Relaxed structures: Ge0.9375Sn0.0625/Si0.6875Ge0.3125 on Si0.5Ge0.5(001)

Each layer is strained to the substrate's lattice, and an alloy is one quasirandom cell.

A superlattice of the two layers (Ge62Si32Sn2), relaxed in r2SCAN:
96
Lattice="7.8362 0 0 0 7.8362 0 0 0 33.872" pbc="T T T"
Ge 3.924 3.901 0.731
Ge 7.831 3.924 0.725
Ge 0.012 7.829 0.739
Ge 3.908 0.018 0.757
Ge 1.96 3.918 2.149
Ge 1.957 0 2.205
Ge 5.877 3.925 2.184
Ge 5.88 7.83 2.185
Ge 1.963 1.988 3.601
Ge 5.874 1.96 3.621
Ge 1.96 5.847 3.61
Ge 5.874 5.876 3.642
Ge 0.014 1.981 5.03
Ge 3.903 1.979 5.062
Ge 0.016 5.853 5.068
Ge 3.899 5.854 5.073
Ge 0.077 0.023 6.432
Ge 3.832 0.002 6.465
Ge 7.834 3.89 6.525
Ge 3.919 3.913 6.557
Ge 1.938 0.025 7.968
Sn 5.888 0.019 7.991
Ge 1.942 3.899 7.985
Ge 5.894 3.888 7.998
Ge 1.879 5.884 9.378
Ge 1.958 1.961 9.473
Ge 5.97 5.782 9.473
Ge 5.87 2.041 9.568
Ge 0.029 5.86 10.946
Ge 0.018 1.977 10.957
Ge 3.893 1.983 10.978
Sn 3.9 5.864 10.959
Ge 7.835 0.001 12.387
Ge 0.03 3.918 12.417
Ge 3.922 0.088 12.481
Ge 3.893 3.839 12.52
Ge 1.938 0.018 13.87
Ge 5.901 0.022 13.883
Ge 1.933 3.9 13.92
Ge 5.906 3.9 13.874
Ge 1.929 1.946 15.343
Ge 5.908 1.966 15.347
Ge 1.951 5.889 15.309
Ge 5.885 5.873 15.302
Ge 3.911 1.976 16.75
Ge 3.917 5.859 16.736
Ge 0.008 1.955 16.813
Ge 0.001 5.882 16.768
Si 3.887 3.924 18.142
Si 0.029 3.926 18.163
Si 0.002 7.828 18.174
Ge 3.917 7.83 18.177
Si 5.909 -0.001 19.517
Si 1.963 3.942 19.52
Ge 5.871 3.917 19.497
Si 1.927 7.811 19.533
Ge 5.881 1.93 20.926
Ge 1.955 1.956 20.902
Si 1.933 5.879 20.886
Ge 5.905 5.903 20.908
Si 3.913 1.921 22.296
Si 0.005 1.975 22.3
Si 0.03 5.861 22.282
Ge 3.888 5.917 22.281
Si 0.005 3.92 23.622
Ge 3.915 3.894 23.643
Si 3.911 0.023 23.696
Ge 0.009 7.834 23.672
Si 5.858 0.002 25.048
Ge 1.926 3.914 25.047
Ge 5.912 3.918 25.041
Si 1.98 0.005 25.053
Si 1.953 1.933 26.408
Si 5.884 1.938 26.413
Si 1.957 5.903 26.401
Si 5.88 5.9 26.406
Si 3.91 1.977 27.733
Si 0.004 5.895 27.746
Si 3.914 5.86 27.727
Si 0.008 1.943 27.753
Si 0.005 0.001 29.11
Si 0.029 3.919 29.062
Si 3.888 3.922 29.077
Ge 3.913 7.833 29.108
Si 1.951 3.938 30.441
Ge 5.883 3.913 30.419
Si 5.905 0.004 30.451
Si 1.931 7.817 30.476
Ge 1.953 1.965 31.84
Si 1.928 5.872 31.812
Ge 5.909 5.9 31.831
Ge 5.883 1.935 31.858
Si 0.002 1.958 33.238
Si 3.916 1.954 33.226
Si 0.028 5.877 33.21
Ge 3.889 5.883 33.198
